Relaxed structures: P63mc AlN(10-10) on Fm-3m NaBr(100)

7 cells of AlN(10-10) on 6 of NaBr(100), with [1-21-3] along [001]; the film is strained by +0.6% and −4.2% in the plane and +1.2% along its normal. The learned potential PET-MAD placed the film on the substrate, for up to three pairs of terminations. DFT then relaxed up to 6 Å on each side of the interface, with the rest of the substrate held and the rest of the film rigid, and the same atoms of each slab alone.

The interface (98 Al, 42 Br, 98 N and 42 Na atoms), relaxed in r2SCAN+rVV10:
280
Lattice="4.165 4.165 0 -12.4949 12.4949 0 0 0 51.2" pbc="T T F"
Br -2.081 6.242 6.79
Br 2.084 6.242 6.79
Br -6.246 10.407 6.79
Br -2.081 10.407 6.79
Br -10.411 14.572 6.79
Br -6.246 14.572 6.79
Na -4.162 4.162 6.92
Na 0.003 4.162 6.92
Na -8.327 8.327 6.92
Na -4.162 8.327 6.92
Na -12.492 12.492 6.92
Na -8.327 12.492 6.92
Na -2.074 2.085 9.781
Br 0 4.162 9.818
Na -6.239 6.25 9.781
Na -2.074 6.25 9.781
Br -4.165 8.327 9.818
Br 0 8.327 9.818
Na -10.404 10.415 9.781
Na -6.239 10.415 9.781
Br -8.33 12.492 9.818
Br -4.165 12.492 9.818
Na -10.404 14.58 9.781
Br -8.33 16.657 9.818
Na 0 0 12.751
Br -2.083 2.083 12.751
Br 2.083 2.083 12.751
Na -4.165 4.165 12.751
Na 0 4.165 12.751
Br -6.247 6.247 12.751
Br -2.082 6.247 12.751
Na -8.33 8.33 12.751
Na -4.165 8.33 12.751
Br -10.412 10.412 12.751
Br -6.247 10.412 12.751
Na -8.33 12.495 12.751
Br 0 0 15.696
Na -2.083 2.083 15.696
Na 2.083 2.083 15.696
Br -4.165 4.165 15.696
Br 0 4.165 15.696
Na -6.247 6.247 15.696
Na -2.082 6.247 15.696
Br -8.33 8.33 15.696
Br -4.165 8.33 15.696
Na -10.412 10.412 15.696
Na -6.247 10.412 15.696
Br -8.33 12.495 15.696
Na 0 0 18.641
Br -2.083 2.083 18.641
Br 2.083 2.083 18.641
Na -4.165 4.165 18.641
Na 0 4.165 18.641
Br -6.247 6.247 18.641
Br -2.082 6.247 18.641
Na -8.33 8.33 18.641
Na -4.165 8.33 18.641
Br -10.412 10.412 18.641
Br -6.247 10.412 18.641
Na -8.33 12.495 18.641
Na 2.058 2.076 21.39
Br -8.338 16.63 21.408
Br 0.125 4.354 21.547
Na -6.384 14.423 21.544
Na -1.952 2.272 21.574
Na -1.964 6.32 21.642
Br -8.435 12.324 21.574
Br -4.079 4.279 21.72
Na -6.388 10.326 21.663
Na -2.093 10.37 21.72
Br -4.205 8.319 21.844
Br -4.281 12.375 21.85
Br 1.996 2.031 24.066
Na 4.045 4.134 24.119
Br -1.309 2.565 24.624
Br -1.354 6.393 24.794
Na -4.253 8.311 24.889
Br -1.98 10.219 24.878
Br -6.846 10.282 24.867
Br -7.193 14.117 24.872
Na -4.818 12.386 24.974
Na 0.935 4.522 25.069
Na -3.56 4.338 25.183
Na -9.437 12.093 25.163
N 1.953 3.909 27.193
N -3.444 5.63 27.248
N -4.002 8.634 27.203
N -4.527 11.657 27.217
N -9.879 13.394 27.224
Al -1.197 3.087 27.346
Al -1.713 6.12 27.294
N 1.243 6.849 27.29
Al -2.275 9.134 27.336
N -9.273 10.472 27.256
Al -8.149 13.877 27.316
Al -7.542 10.863 27.357
Al 3.641 4.328 27.525
Al -6.986 7.91 27.483
Al 1.715 2.265 28.023
N -0.122 1.821 28.132
N -0.76 4.734 28.082
Al 1.049 5.243 28.103
Al -4.236 7.031 28.094
N -1.369 7.748 28.129
Al -4.802 10.03 28.074
Al -10.142 11.815 28.114
N -7.202 12.52 28.117
Al -5.389 13.029 28.086
Al -3.711 4.063 28.151
N -6.056 6.549 28.206
N -6.61 9.544 28.197
N -7.816 15.492 28.158
N 2.244 2.401 29.899
Al -1.317 4.646 29.933
N 1.645 5.361 29.926
N -3.714 7.157 29.939
N -4.288 10.137 29.928
N -9.634 11.927 29.946
Al -7.818 12.392 29.939
N -4.878 13.114 29.935
Al -0.706 1.689 29.969
N -3.126 4.177 29.957
Al -1.908 7.623 29.95
Al -7.23 9.425 29.985
Al -2.476 10.597 29.993
Al -8.431 15.35 29.969
Al 1.395 3.756 30.847
Al -10.498 13.291 30.846
N 0.167 0.317 30.864
N -0.434 3.296 30.865
Al -3.965 5.552 30.863
N -1.031 6.254 30.856
Al 0.79 6.73 30.857
N -6.374 8.053 30.886
Al -4.552 8.529 30.853
N -1.617 9.225 30.882
Al -9.897 10.314 30.854
N -6.963 11.038 30.877
Al -5.139 11.503 30.851
N -7.557 13.999 30.87
Al -0.99 3.167 32.662
N 1.95 3.885 32.651
Al 3.77 4.357 32.662
N -3.405 5.67 32.651
Al -1.585 6.142 32.662
N 1.355 6.86 32.651
Al -6.94 7.927 32.662
N -4 8.645 32.651
Al -2.18 9.117 32.662
N -9.355 10.43 32.651
Al -7.535 10.902 32.662
N -4.595 11.62 32.651
N -9.95 13.405 32.651
Al -8.13 13.877 32.662
N -0.133 1.803 33.591
Al 1.688 2.274 33.581
Al -3.667 4.059 33.581
N -0.728 4.778 33.591
Al 1.092 5.249 33.581
N -6.083 6.563 33.591
Al -4.263 7.034 33.581
N -1.323 7.753 33.591
N -6.678 9.538 33.591
Al -4.857 10.009 33.581
Al -10.212 11.794 33.581
N -7.273 12.513 33.591
Al -5.452 12.984 33.581
N -7.868 15.488 33.591
Al -0.692 1.68 35.379
N 2.247 2.398 35.369
N -3.108 4.183 35.369
Al -1.287 4.655 35.379
N 1.652 5.373 35.369
N -3.703 7.158 35.369
Al -1.882 7.63 35.379
Al -7.237 9.415 35.379
N -4.298 10.133 35.369
Al -2.477 10.604 35.379
N -9.653 11.918 35.369
Al -7.832 12.389 35.379
N -4.893 13.108 35.369
Al -8.427 15.364 35.379
N 0.164 0.316 36.309
N -0.431 3.291 36.309
Al 1.39 3.762 36.298
Al -3.965 5.547 36.298
N -1.026 6.266 36.309
Al 0.795 6.737 36.298
N -6.381 8.051 36.309
Al -4.56 8.522 36.298
N -1.621 9.241 36.309
Al -9.915 10.307 36.298
N -6.976 11.026 36.309
Al -5.155 11.497 36.298
Al -10.51 13.282 36.298
N -7.571 14.001 36.309
Al -0.99 3.167 38.097
N 1.95 3.885 38.087
Al 3.77 4.357 38.097
N -3.405 5.67 38.087
Al -1.585 6.142 38.097
N 1.355 6.86 38.087
Al -6.94 7.927 38.097
N -4 8.645 38.087
Al -2.18 9.117 38.097
N -9.355 10.43 38.087
Al -7.535 10.902 38.097
N -4.595 11.62 38.087
N -9.95 13.405 38.087
Al -8.13 13.877 38.097
N -0.133 1.803 39.026
Al 1.688 2.274 39.016
Al -3.667 4.059 39.016
N -0.728 4.778 39.026
Al 1.092 5.249 39.016
N -6.083 6.563 39.026
Al -4.263 7.034 39.016
N -1.323 7.753 39.026
N -6.678 9.538 39.026
Al -4.857 10.009 39.016
Al -10.212 11.794 39.016
N -7.273 12.513 39.026
Al -5.452 12.984 39.016
N -7.868 15.488 39.026
Al -0.682 1.681 40.821
N 2.254 2.398 40.804
N -3.101 4.183 40.804
Al -1.277 4.656 40.821
N 1.659 5.373 40.804
N -3.696 7.158 40.804
Al -1.872 7.631 40.821
Al -7.227 9.416 40.821
N -4.291 10.133 40.804
Al -2.467 10.606 40.821
N -9.646 11.918 40.804
Al -7.822 12.391 40.821
N -4.886 13.108 40.804
Al -8.417 15.366 40.821
N 0.164 0.314 41.741
N -0.431 3.289 41.741
Al 1.378 3.759 41.691
Al -3.977 5.544 41.691
N -1.026 6.264 41.741
Al 0.783 6.734 41.691
N -6.381 8.049 41.741
Al -4.572 8.519 41.691
N -1.621 9.239 41.741
Al -9.927 10.304 41.691
N -6.976 11.024 41.741
Al -5.167 11.494 41.691
Al -10.522 13.279 41.691
N -7.571 13.999 41.741
N 1.978 3.882 43.522
N -3.376 5.667 43.522
N 1.383 6.857 43.522
N -3.971 8.642 43.522
N -9.326 10.427 43.522
N -4.566 11.617 43.522
N -9.921 13.402 43.522
Al -0.965 3.174 43.607
Al 3.795 4.364 43.607
Al -1.56 6.149 43.607
Al -6.915 7.934 43.607
Al -2.155 9.123 43.607
Al -7.51 10.908 43.607
Al -8.105 13.883 43.607
Al 1.569 2.246 44.211
Al -3.786 4.031 44.211
Al 0.974 5.221 44.211
Al -4.381 7.006 44.211
Al -4.976 9.981 44.211
Al -10.331 11.765 44.211
Al -5.571 12.955 44.211
N -0.116 1.802 44.428
N -0.711 4.777 44.428
N -6.066 6.562 44.428
N -1.306 7.752 44.428
N -6.661 9.537 44.428
N -7.256 12.512 44.428
N -7.851 15.487 44.428

The strained slab of P63mc AlN(10-10) alone (98 Al and 98 N atoms), relaxed in r2SCAN+rVV10:
196
Lattice="4.165 4.165 0 -12.4949 12.4949 0 0 0 30.24" pbc="T T F"
N 1.961 3.885 6.516
N -3.394 5.67 6.516
N 1.366 6.86 6.516
N -3.989 8.645 6.516
N -9.344 10.43 6.516
N -4.584 11.62 6.516
N -9.939 13.405 6.516
Al -1.115 3.133 6.74
Al 3.646 4.323 6.74
Al -1.709 6.108 6.74
Al -7.064 7.893 6.74
Al -2.304 9.083 6.74
Al -7.66 10.868 6.74
Al -8.255 13.843 6.74
Al 1.707 2.282 7.34
Al -3.648 4.067 7.34
Al 1.112 5.257 7.34
Al -4.243 7.042 7.34
Al -4.838 10.017 7.34
Al -10.193 11.802 7.34
Al -5.433 12.992 7.34
N -0.108 1.796 7.436
N -0.703 4.771 7.436
N -6.058 6.556 7.436
N -1.298 7.746 7.436
N -6.653 9.531 7.436
N -7.248 12.506 7.436
N -7.843 15.481 7.436
N 2.244 2.395 9.208
N -3.111 4.181 9.208
N 1.649 5.37 9.208
N -3.706 7.155 9.208
N -4.301 10.13 9.208
N -9.656 11.915 9.208
N -4.896 13.105 9.208
Al -0.706 1.674 9.26
Al -1.301 4.649 9.26
Al -1.896 7.623 9.26
Al -7.251 9.409 9.26
Al -2.491 10.598 9.26
Al -7.846 12.383 9.26
Al -8.441 15.358 9.26
Al 1.397 3.763 10.129
Al -3.958 5.548 10.129
Al 0.802 6.738 10.129
Al -4.553 8.523 10.129
Al -9.908 10.308 10.129
Al -5.148 11.498 10.129
Al -10.503 13.283 10.129
N 0.167 0.311 10.156
N -0.428 3.286 10.156
N -1.023 6.261 10.156
N -6.378 8.046 10.156
N -1.618 9.236 10.156
N -6.973 11.021 10.156
N -7.568 13.996 10.156
Al -0.994 3.164 11.943
N 1.945 3.882 11.933
Al 3.766 4.354 11.943
N -3.41 5.667 11.933
Al -1.589 6.139 11.943
N 1.35 6.857 11.933
Al -6.944 7.924 11.943
N -4.005 8.642 11.933
Al -2.184 9.114 11.943
N -9.36 10.427 11.933
Al -7.539 10.899 11.943
N -4.6 11.617 11.933
N -9.955 13.402 11.933
Al -8.134 13.874 11.943
N -0.138 1.8 12.872
Al 1.683 2.271 12.862
Al -3.672 4.056 12.862
N -0.733 4.775 12.872
Al 1.088 5.246 12.862
N -6.088 6.56 12.872
Al -4.267 7.031 12.862
N -1.328 7.75 12.872
N -6.683 9.535 12.872
Al -4.862 10.006 12.862
Al -10.217 11.791 12.862
N -7.278 12.51 12.872
Al -5.457 12.981 12.862
N -7.873 15.485 12.872
Al -0.697 1.677 14.661
N 2.243 2.395 14.65
N -3.112 4.18 14.65
Al -1.292 4.652 14.661
N 1.648 5.37 14.65
N -3.707 7.155 14.65
Al -1.887 7.627 14.661
Al -7.242 9.411 14.661
N -4.302 10.13 14.65
Al -2.482 10.601 14.661
N -9.657 11.915 14.65
Al -7.837 12.386 14.661
N -4.897 13.105 14.65
Al -8.432 15.361 14.661
N 0.16 0.313 15.59
N -0.435 3.288 15.59
Al 1.385 3.759 15.58
Al -3.97 5.544 15.58
N -1.03 6.263 15.59
Al 0.791 6.734 15.58
N -6.385 8.048 15.59
Al -4.565 8.519 15.58
N -1.625 9.238 15.59
Al -9.919 10.304 15.58
N -6.98 11.023 15.59
Al -5.159 11.494 15.58
Al -10.514 13.279 15.58
N -7.575 13.998 15.59
Al -0.994 3.164 17.378
N 1.945 3.882 17.368
Al 3.766 4.354 17.378
N -3.41 5.667 17.368
Al -1.589 6.139 17.378
N 1.35 6.857 17.368
Al -6.944 7.924 17.378
N -4.005 8.642 17.368
Al -2.184 9.114 17.378
N -9.36 10.427 17.368
Al -7.539 10.899 17.378
N -4.6 11.617 17.368
N -9.955 13.402 17.368
Al -8.134 13.874 17.378
N -0.138 1.8 18.308
Al 1.683 2.271 18.298
Al -3.672 4.056 18.298
N -0.733 4.775 18.308
Al 1.088 5.246 18.298
N -6.088 6.56 18.308
Al -4.267 7.031 18.298
N -1.328 7.75 18.308
N -6.683 9.535 18.308
Al -4.862 10.006 18.298
Al -10.217 11.791 18.298
N -7.278 12.51 18.308
Al -5.457 12.981 18.298
N -7.873 15.485 18.308
Al -0.686 1.678 20.103
N 2.25 2.395 20.085
N -3.105 4.18 20.085
Al -1.281 4.653 20.103
N 1.655 5.37 20.085
N -3.7 7.155 20.085
Al -1.876 7.628 20.103
Al -7.231 9.413 20.103
N -4.295 10.13 20.085
Al -2.471 10.603 20.103
N -9.65 11.915 20.085
Al -7.826 12.388 20.103
N -4.89 13.105 20.085
Al -8.421 15.363 20.103
N 0.16 0.311 21.023
N -0.435 3.286 21.023
Al 1.373 3.756 20.973
Al -3.982 5.541 20.973
N -1.03 6.261 21.023
Al 0.778 6.731 20.973
N -6.385 8.046 21.023
Al -4.577 8.515 20.973
N -1.625 9.236 21.023
Al -9.932 10.3 20.973
N -6.98 11.021 21.023
Al -5.172 11.491 20.973
Al -10.527 13.275 20.973
N -7.575 13.996 21.023
N 1.974 3.879 22.803
N -3.381 5.664 22.803
N 1.379 6.854 22.803
N -3.976 8.639 22.803
N -9.331 10.424 22.803
N -4.571 11.614 22.803
N -9.926 13.399 22.803
Al -0.97 3.17 22.889
Al 3.79 4.36 22.889
Al -1.565 6.145 22.889
Al -6.919 7.93 22.889
Al -2.159 9.12 22.889
Al -7.514 10.905 22.889
Al -8.109 13.88 22.889
Al 1.565 2.242 23.492
Al -3.79 4.027 23.492
Al 0.97 5.218 23.492
Al -4.385 7.003 23.492
Al -4.98 9.977 23.492
Al -10.335 11.762 23.492
Al -5.575 12.952 23.492
N -0.12 1.799 23.71
N -0.715 4.774 23.71
N -6.07 6.559 23.71
N -1.31 7.749 23.71
N -6.665 9.534 23.71
N -7.26 12.509 23.71
N -7.855 15.484 23.71
